Relaxed structures from a DFT study of interstitial F next to interstitial H in In2O3 (Ia-3)

They can include metastable forms and reference structures, such as a clean host or a free molecule. Learned potentials proposed many of the starting structures, and made any amorphous part.

A periodic cell (FHIn64O96, charge +1, net moment 1 μB), relaxed in HSE06:
162
Lattice="-10.1395 0 10.1395 -10.1395 0 -10.1395 0 -10.1395 -10.1395" pbc="T T T"
O -8.914 -9.114 -16.71
O -11.672 -9.005 -16.43
In -10.131 -7.625 -15.55
In -7.568 -9.82 -15.168
O -13.607 -8.942 -14.128
O -9.026 -8.584 -14.001
O -11.248 -6.652 -14.019
O -6.252 -9.022 -13.632
In -4.718 -10.135 -12.668
In -12.67 -7.61 -12.676
In -7.608 -7.61 -12.681
In -10.481 -5.08 -12.688
O -11.333 -9.019 -11.702
O -8.942 -6.185 -11.713
O -14.096 -8.577 -11.35
O -3.946 -8.567 -11.331
O -6.18 -6.642 -11.348
O -11.703 -6.256 -11.262
O -11.273 -3.511 -11.348
O -8.578 -8.93 -11.24
In -10.142 -7.587 -10.486
In -2.559 -9.786 -10.159
In -7.581 -5.43 -10.18
In -12.668 -9.792 -10.145
In -12.694 -4.738 -10.146
In -15.211 -7.613 -9.805
In -5.089 -7.607 -9.795
In -10.229 -2.516 -9.848
O -1.553 -7.99 -9.262
F -19.669 -9.368 -9.194
O -16.766 -8.969 -9.027
O -6.657 -8.922 -9.028
O -9.041 -6.515 -8.954
O -13.646 -6.265 -9.026
O -3.557 -6.236 -9.035
O -8.586 -3.846 -9.008
O -11.676 -1.074 -8.967
O -11.238 -8.55 -8.947
O -14.096 -3.502 -8.944
O -14.006 -9.026 -8.584
O -3.905 -9.035 -8.55
O -16.403 -6.21 -8.571
O -6.286 -6.156 -8.582
O -11.343 -3.912 -8.583
O -8.926 -1.474 -8.486
In -10.476 -10.134 -7.616
In -17.763 -7.651 -7.623
In -12.679 -7.604 -7.609
In -7.606 -7.572 -7.602
In -14.878 -5.085 -7.6
In -4.717 -5.048 -7.624
In -12.71 -2.534 -7.599
In -2.656 -7.617 -7.476
In -9.839 -5.031 -7.546
In -7.474 -2.605 -7.512
In -10.385 -0.163 -7.473
O -8.94 -9.004 -6.679
O -11.354 -6.169 -6.635
O -1.219 -6.217 -6.615
O -16.415 -3.966 -6.636
O -6.227 -4.004 -6.582
O -14.021 -1.118 -6.632
O -16.322 -8.591 -6.265
O -6.184 -8.563 -6.28
O -14.095 -6.643 -6.266
O -11.703 -8.939 -6.196
O -4.001 -6.598 -6.238
O -18.727 -6.308 -6.199
O -8.583 -6.255 -6.183
O -13.659 -3.882 -6.181
O -3.484 -3.871 -6.185
O -8.997 -3.52 -6.224
O -11.27 -1.646 -6.225
O -6.584 -1.217 -6.142
In -10.146 -7.603 -5.429
In -15.225 -2.544 -5.409
In -5.024 -2.547 -5.373
In -7.607 -9.794 -5.098
In -12.687 -5.413 -5.059
In -2.529 -5.402 -5.053
In -17.756 -4.748 -5.079
In -12.68 -0.368 -5.068
In -7.61 -4.742 -5.028
In -15.207 -7.608 -4.731
In -5.065 -7.618 -4.72
In -10.129 -2.563 -4.675
O -16.782 -6.271 -3.962
O -6.607 -6.263 -3.966
O -1.56 -3.876 -3.951
O -13.633 -8.947 -3.947
O -9.01 -8.568 -3.936
O -11.251 -6.638 -3.882
O -11.71 -3.883 -3.939
O -16.334 -3.513 -3.874
O -6.177 -3.507 -3.856
O -14.1 -1.57 -3.876
O -3.939 -1.557 -3.857
O -8.567 -1.208 -3.938
O -6.231 -9.041 -3.545
O -14.019 -6.191 -3.505
O -3.864 -6.188 -3.499
O -19.085 -3.956 -3.5
O -8.941 -3.967 -3.467
O -11.332 -1.112 -3.503
In -9.768 -10.136 -2.578
In -7.559 -7.591 -2.596
In -12.653 -7.606 -2.544
In -15.551 -5.069 -2.548
In -10.494 -5.079 -2.516
In -5.396 -5.067 -2.524
In -17.746 -2.533 -2.535
In -12.679 -2.53 -2.532
In -7.595 -2.535 -2.514
In -2.532 -2.532 -2.543
In -14.866 -0.007 -2.539
In -9.797 0 -2.522
O -11.283 -9.033 -1.563
O -8.922 -6.192 -1.586
O -14.035 -3.938 -1.568
O -3.871 -3.944 -1.564
O -16.405 -1.128 -1.564
O -6.254 -1.104 -1.558
O -8.436 -8.97 -1.294
O -6.167 -6.624 -1.202
O -11.259 -3.487 -1.191
O -19.171 -1.551 -1.162
O -9.02 -1.559 -1.188
O -11.73 -6.244 -1.134
O -16.792 -3.878 -1.105
O -6.627 -3.87 -1.101
O -13.642 -1.187 -1.118
O -3.488 -1.201 -1.099
In -9.975 -7.675 -0.41
In -15.216 -2.516 -0.344
In -5.074 -2.53 -0.338
In -7.589 -5.412 0.005
In -12.69 -4.692 -0.011
In -17.769 -0.331 -0.001
In -7.611 -0.338 0.007
In -10.137 -2.537 0.347
H -12.194 -7.306 0.396
O -8.583 -3.885 1.113
O -11.699 -1.185 1.113
O -9.009 -6.636 1.182
O -14.1 -3.471 1.198
O -16.336 -1.562 1.209
O -6.192 -1.563 1.197
O -11.345 -3.962 1.568
O -8.944 -1.125 1.57
In -9.818 -5.102 2.52
In -7.616 -2.553 2.532
In -12.66 -2.523 2.538
In -15.53 -0.003 2.542
In -5.44 -0.008 2.536
O -13.995 -1.113 3.517
O -9.036 -3.541 3.872
O -11.236 -1.558 3.873
O -6.646 -1.204 3.949
In -12.655 -0.334 5.07
In -10.132 -2.542 5.403
O -8.563 -1.204 6.176
O -11.323 -1.12 6.631

A periodic cell (FHIn64O96), relaxed in HSE06:
162
Lattice="-10.1395 0 10.1395 -10.1395 0 -10.1395 0 -10.1395 -10.1395" pbc="T T T"
O -8.915 -9.058 -16.688
O -11.667 -8.992 -16.432
In -10.131 -7.611 -15.543
In -7.57 -9.812 -15.18
O -13.609 -8.936 -14.127
O -9.029 -8.577 -13.992
O -11.251 -6.64 -14.013
O -6.254 -9.02 -13.634
In -4.718 -10.134 -12.672
In -12.67 -7.606 -12.672
In -7.61 -7.608 -12.674
In -10.478 -5.07 -12.666
O -11.338 -9.027 -11.704
O -8.95 -6.194 -11.707
O -8.575 -8.95 -11.25
O -14.101 -8.571 -11.349
O -3.945 -8.566 -11.329
O -6.187 -6.644 -11.342
O -11.704 -6.259 -11.253
O -11.247 -3.497 -11.318
In -10.144 -7.614 -10.483
In -2.546 -9.788 -10.153
In -12.683 -9.795 -10.141
In -7.609 -5.438 -10.148
In -12.673 -4.724 -10.136
In -15.218 -7.607 -9.801
In -5.092 -7.608 -9.793
In -10.12 -2.557 -9.776
O -1.59 -7.951 -9.281
F -19.72 -9.219 -9.175
O -6.643 -8.951 -9.033
O -16.778 -8.948 -9.02
O -13.645 -6.259 -9.028
O -3.563 -6.221 -9.041
O -8.566 -3.947 -9.019
O -11.676 -1.074 -8.969
O -11.27 -8.578 -8.95
O -9.039 -6.666 -8.943
O -14.09 -3.493 -8.945
O -14.023 -9.023 -8.581
O -16.403 -6.195 -8.571
O -6.28 -6.189 -8.569
O -11.338 -3.921 -8.566
O -3.903 -9.03 -8.546
O -8.91 -1.335 -8.471
In -17.775 -7.632 -7.624
In -12.682 -7.606 -7.611
In -7.611 -7.611 -7.609
In -14.871 -5.075 -7.605
In -9.793 -5.079 -7.604
In -4.736 -5.044 -7.627
In -7.544 -2.616 -7.588
In -12.688 -2.519 -7.609
In -2.654 -7.61 -7.472
In -10.347 -0.149 -7.493
O -8.946 -9.035 -6.659
O -11.339 -6.18 -6.65
O -1.222 -6.2 -6.608
O -16.411 -3.961 -6.638
O -6.244 -3.982 -6.604
O -14.019 -1.118 -6.632
O -16.319 -8.576 -6.266
O -6.181 -8.576 -6.277
O -14.091 -6.636 -6.267
O -11.709 -8.943 -6.192
O -4.004 -6.592 -6.237
O -18.729 -6.279 -6.195
O -8.57 -6.275 -6.184
O -13.65 -3.875 -6.188
O -3.496 -3.867 -6.184
O -9.016 -3.537 -6.236
O -11.268 -1.624 -6.224
O -6.608 -1.215 -6.161
In -10.142 -7.605 -5.433
In -15.217 -2.543 -5.411
In -5.052 -2.532 -5.392
In -7.607 -9.798 -5.089
In -12.676 -5.411 -5.075
In -17.754 -4.734 -5.073
In -7.611 -4.738 -5.054
In -12.673 -0.357 -5.076
In -2.533 -5.39 -5.048
In -15.21 -7.6 -4.732
In -5.07 -7.614 -4.722
In -10.128 -2.562 -4.698
O -16.784 -6.267 -3.959
O -6.611 -6.256 -3.967
O -13.637 -8.944 -3.95
O -9.012 -8.565 -3.928
O -11.252 -6.634 -3.892
O -11.713 -3.877 -3.947
O -1.559 -3.869 -3.938
O -16.332 -3.505 -3.877
O -6.18 -3.506 -3.865
O -14.099 -1.56 -3.879
O -3.94 -1.563 -3.859
O -8.569 -1.204 -3.945
O -6.234 -9.032 -3.544
O -14.022 -6.184 -3.51
O -3.866 -6.184 -3.498
O -19.084 -3.951 -3.495
O -8.94 -3.962 -3.479
O -11.331 -1.111 -3.507
In -9.766 -10.133 -2.56
In -7.565 -7.588 -2.59
In -12.659 -7.601 -2.55
In -15.558 -5.067 -2.538
In -10.496 -5.065 -2.531
In -5.396 -5.06 -2.528
In -17.742 -2.527 -2.519
In -12.681 -2.523 -2.538
In -7.596 -2.534 -2.526
In -2.516 -2.524 -2.523
In -14.875 -0.004 -2.535
In -9.796 -0.003 -2.529
O -11.291 -9.02 -1.569
O -8.924 -6.173 -1.593
O -14.032 -3.93 -1.575
O -3.863 -3.943 -1.563
O -16.415 -1.108 -1.557
O -6.253 -1.109 -1.565
O -8.448 -8.958 -1.281
O -6.17 -6.616 -1.202
O -11.734 -6.222 -1.156
O -11.261 -3.477 -1.195
O -19.171 -1.552 -1.161
O -9.019 -1.568 -1.193
O -16.782 -3.882 -1.115
O -6.625 -3.866 -1.108
O -13.645 -1.185 -1.121
O -3.492 -1.193 -1.102
In -10.002 -7.632 -0.417
In -15.232 -2.51 -0.349
In -5.068 -2.53 -0.341
In -7.59 -5.398 0.005
In -12.696 -4.679 -0.016
In -7.609 -0.348 0.001
In -17.821 -0.318 0.053
In -10.14 -2.532 0.346
H -12.268 -7.281 0.399
O -8.58 -3.864 1.112
O -11.708 -1.194 1.114
O -9.013 -6.59 1.179
O -14.104 -3.467 1.194
O -16.328 -1.557 1.202
O -6.191 -1.574 1.194
O -11.347 -3.957 1.566
O -8.948 -1.117 1.566
In -9.819 -5.084 2.526
In -12.672 -2.524 2.539
In -7.616 -2.545 2.534
In -15.553 -0.006 2.54
In -10.488 0.001 2.527
In -5.432 -0.014 2.534
O -14.002 -1.107 3.514
O -9.036 -3.522 3.875
O -11.246 -1.565 3.878
O -6.643 -1.205 3.95
In -12.664 -0.339 5.073
In -10.132 -2.535 5.414
O -8.563 -1.201 6.183
O -11.322 -1.111 6.636

A periodic cell (FHIn64O96, charge +1, net moment 1 μB), relaxed in DD-r2SCAN (23.2% exact exchange):
162
Lattice="-10.079 0 10.079 -10.079 0 -10.079 0 -10.079 -10.079" pbc="T T T"
O -8.852 -9.053 -16.611
O -11.594 -8.956 -16.339
In -10.074 -7.584 -15.462
In -7.523 -9.758 -15.079
O -13.527 -8.885 -14.05
O -8.978 -8.535 -13.917
O -11.179 -6.613 -13.936
O -6.216 -8.972 -13.551
In -4.689 -10.077 -12.593
In -12.597 -7.565 -12.604
In -7.563 -7.57 -12.615
In -10.418 -5.048 -12.613
O -8.885 -6.154 -11.651
O -11.269 -8.967 -11.633
O -14.016 -8.524 -11.286
O -3.923 -8.518 -11.265
O -6.126 -6.616 -11.297
O -11.205 -3.492 -11.276
O -8.528 -8.872 -11.168
O -11.634 -6.22 -11.195
In -10.086 -7.539 -10.429
In -12.594 -9.733 -10.088
In -2.542 -9.728 -10.097
In -7.51 -5.427 -10.148
In -12.619 -4.711 -10.085
In -10.181 -2.487 -9.781
In -15.127 -7.571 -9.749
In -5.054 -7.568 -9.736
O -1.549 -7.942 -9.205
F -19.569 -9.28 -9.147
O -16.672 -8.917 -8.973
O -6.627 -8.864 -8.976
O -13.566 -6.231 -8.977
O -3.537 -6.199 -8.984
O -8.54 -3.91 -8.985
O -11.164 -8.491 -8.891
O -8.998 -6.443 -8.898
O -14.014 -3.481 -8.889
O -11.619 -1.068 -8.913
O -13.922 -8.978 -8.536
O -3.886 -8.984 -8.5
O -16.309 -6.171 -8.522
O -6.249 -6.125 -8.536
O -11.275 -3.889 -8.525
O -8.875 -1.471 -8.445
In -10.415 -10.074 -7.572
In -17.66 -7.603 -7.579
In -12.613 -7.564 -7.564
In -7.559 -7.522 -7.551
In -14.793 -5.054 -7.557
In -4.694 -5.016 -7.582
In -12.639 -2.513 -7.552
In -9.808 -5.006 -7.474
In -7.45 -2.569 -7.457
In -2.642 -7.577 -7.428
In -10.292 -0.176 -7.443
O -8.888 -8.948 -6.642
O -1.218 -6.177 -6.578
O -11.303 -6.14 -6.587
O -6.205 -3.979 -6.553
O -16.32 -3.943 -6.599
O -13.941 -1.105 -6.592
O -11.638 -8.888 -6.159
O -16.219 -8.537 -6.231
O -6.147 -8.509 -6.244
O -14.019 -6.602 -6.231
O -3.985 -6.557 -6.205
O -18.618 -6.268 -6.16
O -8.955 -3.501 -6.196
O -11.202 -1.638 -6.19
O -8.541 -6.221 -6.14
O -13.58 -3.855 -6.142
O -3.468 -3.846 -6.148
O -6.546 -1.208 -6.095
In -10.093 -7.565 -5.391
In -15.136 -2.525 -5.377
In -4.996 -2.533 -5.343
In -7.564 -9.737 -5.068
In -17.653 -4.719 -5.05
In -12.619 -5.379 -5.025
In -2.516 -5.369 -5.025
In -7.564 -4.716 -5.001
In -12.602 -0.362 -5.043
In -15.116 -7.564 -4.705
In -5.036 -7.573 -4.692
In -10.074 -2.545 -4.648
O -13.551 -8.892 -3.928
O -8.96 -8.519 -3.91
O -11.182 -6.598 -3.857
O -16.681 -6.235 -3.944
O -6.57 -6.229 -3.947
O -11.643 -3.858 -3.919
O -1.552 -3.851 -3.93
O -16.236 -3.489 -3.852
O -14.021 -1.558 -3.851
O -8.518 -1.203 -3.921
O -6.139 -3.487 -3.835
O -3.92 -1.55 -3.833
O -6.198 -8.991 -3.527
O -13.933 -6.154 -3.484
O -3.84 -6.147 -3.479
O -18.969 -3.935 -3.478
O -8.887 -3.944 -3.453
O -11.269 -1.1 -3.482
In -9.71 -10.077 -2.56
In -7.516 -7.55 -2.578
In -12.577 -7.563 -2.529
In -15.454 -5.034 -2.541
In -10.43 -5.047 -2.504
In -5.365 -5.037 -2.51
In -17.64 -2.515 -2.518
In -12.606 -2.513 -2.518
In -7.551 -2.519 -2.503
In -2.518 -2.518 -2.527
In -14.786 -0.009 -2.521
In -9.741 -0.001 -2.508
O -11.221 -8.982 -1.555
O -8.866 -6.151 -1.582
O -13.949 -3.916 -1.561
O -3.848 -3.924 -1.555
O -6.221 -1.094 -1.551
O -16.319 -1.114 -1.543
O -8.387 -8.92 -1.282
O -6.13 -6.585 -1.198
O -11.19 -3.464 -1.189
O -19.069 -1.552 -1.162
O -8.97 -1.549 -1.185
O -11.656 -6.207 -1.127
O -16.688 -3.855 -1.1
O -6.59 -3.844 -1.095
O -13.563 -1.182 -1.108
O -3.467 -1.197 -1.091
In -9.923 -7.622 -0.41
In -15.13 -2.498 -0.341
In -5.045 -2.515 -0.337
In -7.547 -5.378 0.003
In -12.615 -4.664 -0.013
In -17.698 -0.337 0.03
In -7.568 -0.335 0.006
In -10.078 -2.521 0.343
H -12.135 -7.262 0.403
O -8.532 -3.856 1.101
O -11.631 -1.176 1.101
O -8.962 -6.59 1.175
O -14.019 -3.449 1.19
O -16.24 -1.564 1.212
O -6.154 -1.554 1.189
O -11.281 -3.938 1.557
O -8.89 -1.114 1.56
In -9.762 -5.071 2.504
In -12.587 -2.507 2.52
In -7.574 -2.538 2.515
In -15.441 -0.004 2.526
In -5.413 -0.008 2.521
O -13.912 -1.104 3.494
O -8.988 -3.518 3.845
O -11.169 -1.55 3.847
O -6.611 -1.198 3.925
In -12.582 -0.336 5.04
In -10.072 -2.527 5.371
O -8.512 -1.199 6.134
O -11.258 -1.111 6.592

A periodic cell (FHIn64O96), relaxed in DD-r2SCAN (23.2% exact exchange):
162
Lattice="-10.079 0 10.079 -10.079 0 -10.079 0 -10.079 -10.079" pbc="T T T"
O -8.861 -9.003 -16.592
O -11.599 -8.936 -16.332
In -10.073 -7.564 -15.451
In -7.527 -9.752 -15.09
O -13.529 -8.879 -14.046
O -8.98 -8.524 -13.908
O -11.183 -6.599 -13.927
O -6.22 -8.967 -13.551
In -4.691 -10.071 -12.594
In -12.596 -7.559 -12.596
In -7.566 -7.561 -12.599
In -10.417 -5.038 -12.59
O -11.274 -8.974 -11.634
O -8.896 -6.154 -11.638
O -14.021 -8.518 -11.283
O -3.923 -8.511 -11.263
O -6.148 -6.603 -11.276
O -11.179 -3.475 -11.252
O -8.525 -8.893 -11.181
O -11.637 -6.223 -11.183
In -10.086 -7.567 -10.419
In -12.609 -9.736 -10.081
In -2.53 -9.729 -10.091
In -7.564 -5.404 -10.087
In -12.599 -4.695 -10.074
In -15.13 -7.561 -9.743
In -5.063 -7.561 -9.735
In -10.061 -2.54 -9.717
O -1.573 -7.91 -9.216
F -19.597 -9.168 -9.127
O -16.68 -8.89 -8.969
O -6.606 -8.894 -8.982
O -13.567 -6.222 -8.977
O -3.541 -6.186 -8.986
O -8.516 -3.92 -8.968
O -11.202 -8.524 -8.894
O -8.989 -6.625 -8.887
O -14.011 -3.471 -8.888
O -11.606 -1.07 -8.918
O -13.94 -8.971 -8.529
O -3.88 -8.977 -8.496
O -16.311 -6.154 -8.519
O -6.245 -6.147 -8.517
O -11.274 -3.9 -8.513
O -8.857 -1.324 -8.418
In -10.426 -10.076 -7.567
In -17.672 -7.585 -7.578
In -12.609 -7.559 -7.566
In -7.566 -7.563 -7.563
In -14.785 -5.042 -7.559
In -9.738 -5.047 -7.558
In -4.71 -5.011 -7.58
In -12.614 -2.503 -7.563
In -7.499 -2.601 -7.543
In -10.288 -0.143 -7.451
In -2.643 -7.563 -7.425
O -8.891 -8.981 -6.619
O -1.22 -6.159 -6.57
O -11.276 -6.139 -6.611
O -6.209 -3.96 -6.562
O -16.318 -3.939 -6.597
O -13.936 -1.106 -6.593
O -11.642 -8.885 -6.152
O -16.222 -8.522 -6.23
O -6.142 -8.522 -6.241
O -14.012 -6.595 -6.231
O -3.986 -6.548 -6.199
O -18.619 -6.241 -6.155
O -8.967 -3.514 -6.201
O -11.201 -1.613 -6.189
O -8.519 -6.237 -6.144
O -13.571 -3.848 -6.148
O -3.476 -3.839 -6.144
O -6.572 -1.208 -6.121
In -10.084 -7.557 -5.401
In -15.128 -2.525 -5.377
In -5.023 -2.515 -5.358
In -7.563 -9.739 -5.058
In -12.602 -5.376 -5.044
In -2.52 -5.354 -5.017
In -17.65 -4.704 -5.042
In -7.567 -4.707 -5.023
In -12.599 -0.353 -5.046
In -15.121 -7.553 -4.704
In -5.041 -7.566 -4.693
In -10.069 -2.544 -4.671
O -13.557 -8.886 -3.929
O -8.962 -8.511 -3.902
O -11.183 -6.592 -3.866
O -16.686 -6.229 -3.938
O -6.572 -6.217 -3.946
O -11.645 -3.85 -3.925
O -1.552 -3.841 -3.917
O -16.234 -3.482 -3.851
O -14.02 -1.548 -3.854
O -8.52 -1.196 -3.924
O -6.141 -3.481 -3.838
O -3.921 -1.551 -3.833
O -6.201 -8.98 -3.523
O -13.936 -6.142 -3.487
O -3.842 -6.142 -3.475
O -18.97 -3.928 -3.473
O -8.886 -3.938 -3.458
O -11.268 -1.1 -3.485
In -7.521 -7.539 -2.576
In -9.708 -10.07 -2.545
In -12.583 -7.554 -2.534
In -15.466 -5.035 -2.523
In -10.432 -5.033 -2.515
In -5.364 -5.027 -2.513
In -17.639 -2.509 -2.502
In -12.607 -2.507 -2.523
In -7.553 -2.517 -2.511
In -2.502 -2.506 -2.507
In -14.79 -0.002 -2.519
In -9.74 -0.001 -2.514
O -11.227 -8.967 -1.558
O -8.868 -6.13 -1.584
O -13.947 -3.91 -1.565
O -3.839 -3.92 -1.553
O -6.219 -1.097 -1.555
O -16.324 -1.096 -1.545
O -8.396 -8.9 -1.273
O -6.131 -6.575 -1.196
O -11.192 -3.455 -1.19
O -8.97 -1.557 -1.188
O -19.063 -1.541 -1.156
O -11.66 -6.187 -1.143
O -16.684 -3.855 -1.105
O -6.587 -3.838 -1.098
O -13.566 -1.179 -1.112
O -3.472 -1.186 -1.091
In -9.942 -7.585 -0.415
In -15.143 -2.493 -0.346
In -5.039 -2.513 -0.338
In -7.547 -5.364 0.005
In -12.621 -4.653 -0.014
In -7.566 -0.344 0.001
In -17.721 -0.314 0.056
In -10.082 -2.516 0.343
H -12.187 -7.245 0.405
O -8.531 -3.838 1.103
O -11.641 -1.187 1.104
O -8.967 -6.552 1.173
O -14.024 -3.445 1.189
O -6.154 -1.564 1.189
O -16.23 -1.546 1.198
O -11.284 -3.934 1.557
O -8.895 -1.106 1.557
In -9.764 -5.053 2.511
In -12.599 -2.507 2.523
In -7.573 -2.529 2.519
In -15.463 -0.005 2.525
In -5.402 -0.013 2.519
O -13.919 -1.095 3.494
O -8.988 -3.499 3.85
O -11.177 -1.553 3.852
O -6.606 -1.199 3.929
In -12.59 -0.335 5.043
In -10.073 -2.518 5.381
O -8.513 -1.194 6.143
O -11.258 -1.099 6.597

A periodic cell (FHIn64O96), relaxed in r2SCAN:
162
Lattice="-10.1569 0 10.1569 -10.1569 0 -10.1569 0 -10.1569 -10.1569" pbc="T T T"
O -8.932 -9.07 -16.722
O -11.69 -9.007 -16.458
In -10.151 -7.623 -15.57
In -7.585 -9.826 -15.206
O -13.633 -8.949 -14.151
O -9.047 -8.589 -14.017
O -11.271 -6.651 -14.036
O -6.266 -9.034 -13.655
In -4.726 -10.149 -12.692
In -12.693 -7.617 -12.693
In -7.625 -7.619 -12.696
In -10.498 -5.077 -12.688
O -11.36 -9.042 -11.726
O -8.966 -6.203 -11.729
O -14.128 -8.583 -11.369
O -6.197 -6.655 -11.362
O -8.59 -8.963 -11.269
O -3.952 -8.576 -11.348
O -11.727 -6.27 -11.271
O -11.267 -3.501 -11.338
In -10.163 -7.626 -10.501
In -12.707 -9.811 -10.159
In -2.55 -9.803 -10.169
In -7.623 -5.447 -10.165
In -12.696 -4.731 -10.152
In -15.246 -7.619 -9.818
In -5.102 -7.62 -9.81
In -10.14 -2.56 -9.792
O -1.584 -7.971 -9.287
F -19.747 -9.242 -9.202
O -3.566 -6.234 -9.053
O -16.81 -8.96 -9.037
O -6.658 -8.964 -9.05
O -11.29 -8.589 -8.964
O -9.056 -6.677 -8.957
O -13.671 -6.269 -9.045
O -8.581 -3.951 -9.036
O -14.118 -3.497 -8.959
O -11.696 -1.077 -8.987
O -14.049 -9.039 -8.594
O -3.91 -9.046 -8.56
O -16.435 -6.203 -8.584
O -6.292 -6.196 -8.582
O -11.361 -3.929 -8.578
O -8.927 -1.335 -8.48
In -10.508 -10.154 -7.626
In -17.808 -7.643 -7.637
In -12.706 -7.618 -7.624
In -7.625 -7.622 -7.621
In -14.899 -5.081 -7.618
In -9.813 -5.086 -7.617
In -4.746 -5.049 -7.64
In -7.557 -2.621 -7.601
In -12.712 -2.522 -7.623
In -2.664 -7.623 -7.481
In -10.369 -0.143 -7.509
O -8.962 -9.049 -6.671
O -11.362 -6.188 -6.663
O -1.229 -6.209 -6.623
O -16.443 -3.968 -6.649
O -6.256 -3.99 -6.613
O -14.045 -1.117 -6.645
O -16.35 -8.587 -6.277
O -6.191 -8.587 -6.288
O -14.119 -6.647 -6.278
O -11.733 -8.956 -6.202
O -4.017 -6.598 -6.245
O -18.762 -6.287 -6.205
O -8.584 -6.285 -6.193
O -13.674 -3.879 -6.197
O -3.501 -3.87 -6.193
O -9.035 -3.54 -6.248
O -11.29 -1.627 -6.237
O -6.624 -1.216 -6.171
In -10.162 -7.616 -5.444
In -15.245 -2.545 -5.42
In -5.062 -2.534 -5.4
In -7.622 -9.814 -5.098
In -12.7 -5.418 -5.083
In -2.54 -5.397 -5.056
In -17.787 -4.74 -5.08
In -7.627 -4.743 -5.062
In -12.696 -0.356 -5.085
In -15.238 -7.611 -4.739
In -5.08 -7.625 -4.729
In -10.147 -2.563 -4.707
O -13.66 -8.956 -3.957
O -16.816 -6.276 -3.966
O -6.623 -6.264 -3.976
O -11.736 -3.881 -3.955
O -8.584 -1.203 -3.953
O -9.03 -8.575 -3.933
O -11.271 -6.644 -3.897
O -1.565 -3.872 -3.946
O -16.362 -3.507 -3.882
O -6.191 -3.507 -3.87
O -14.127 -1.562 -3.885
O -3.949 -1.564 -3.864
O -6.248 -9.048 -3.549
O -14.045 -6.191 -3.513
O -3.873 -6.192 -3.501
O -19.117 -3.956 -3.498
O -8.956 -3.966 -3.484
O -11.353 -1.11 -3.511
In -9.784 -10.148 -2.565
In -12.68 -7.612 -2.553
In -7.579 -7.597 -2.597
In -15.587 -5.073 -2.542
In -10.513 -5.071 -2.535
In -5.406 -5.066 -2.532
In -17.775 -2.528 -2.521
In -12.705 -2.526 -2.543
In -7.611 -2.536 -2.531
In -2.522 -2.526 -2.526
In -14.904 -0.002 -2.538
In -9.814 -0.001 -2.533
O -11.313 -9.036 -1.571
O -8.936 -6.178 -1.599
O -14.056 -3.938 -1.578
O -3.87 -3.948 -1.567
O -16.449 -1.104 -1.556
O -6.266 -1.107 -1.568
O -8.46 -8.97 -1.284
O -6.181 -6.627 -1.204
O -11.75 -6.235 -1.152
O -11.28 -3.481 -1.198
O -19.21 -1.552 -1.164
O -9.038 -1.571 -1.196
O -16.814 -3.886 -1.115
O -6.639 -3.869 -1.109
O -13.67 -1.187 -1.122
O -3.498 -1.194 -1.101
In -10.019 -7.644 -0.419
In -15.26 -2.512 -0.349
In -5.078 -2.533 -0.342
In -7.605 -5.405 0.005
In -12.718 -4.688 -0.015
In -7.624 -0.348 0.001
In -17.859 -0.316 0.058
In -10.16 -2.535 0.347
H -12.283 -7.3 0.41
O -8.596 -3.869 1.113
O -11.732 -1.195 1.114
O -9.034 -6.604 1.18
O -14.131 -3.47 1.196
O -16.357 -1.56 1.206
O -6.204 -1.577 1.197
O -11.37 -3.963 1.57
O -8.965 -1.116 1.57
In -9.838 -5.092 2.53
In -12.696 -2.526 2.543
In -7.632 -2.548 2.539
In -15.583 -0.005 2.545
In -5.445 -0.013 2.538
O -14.028 -1.105 3.519
O -9.056 -3.525 3.881
O -11.265 -1.566 3.883
O -6.658 -1.207 3.958
In -12.687 -0.338 5.082
In -10.151 -2.537 5.424
O -8.577 -1.202 6.192
O -11.343 -1.11 6.649
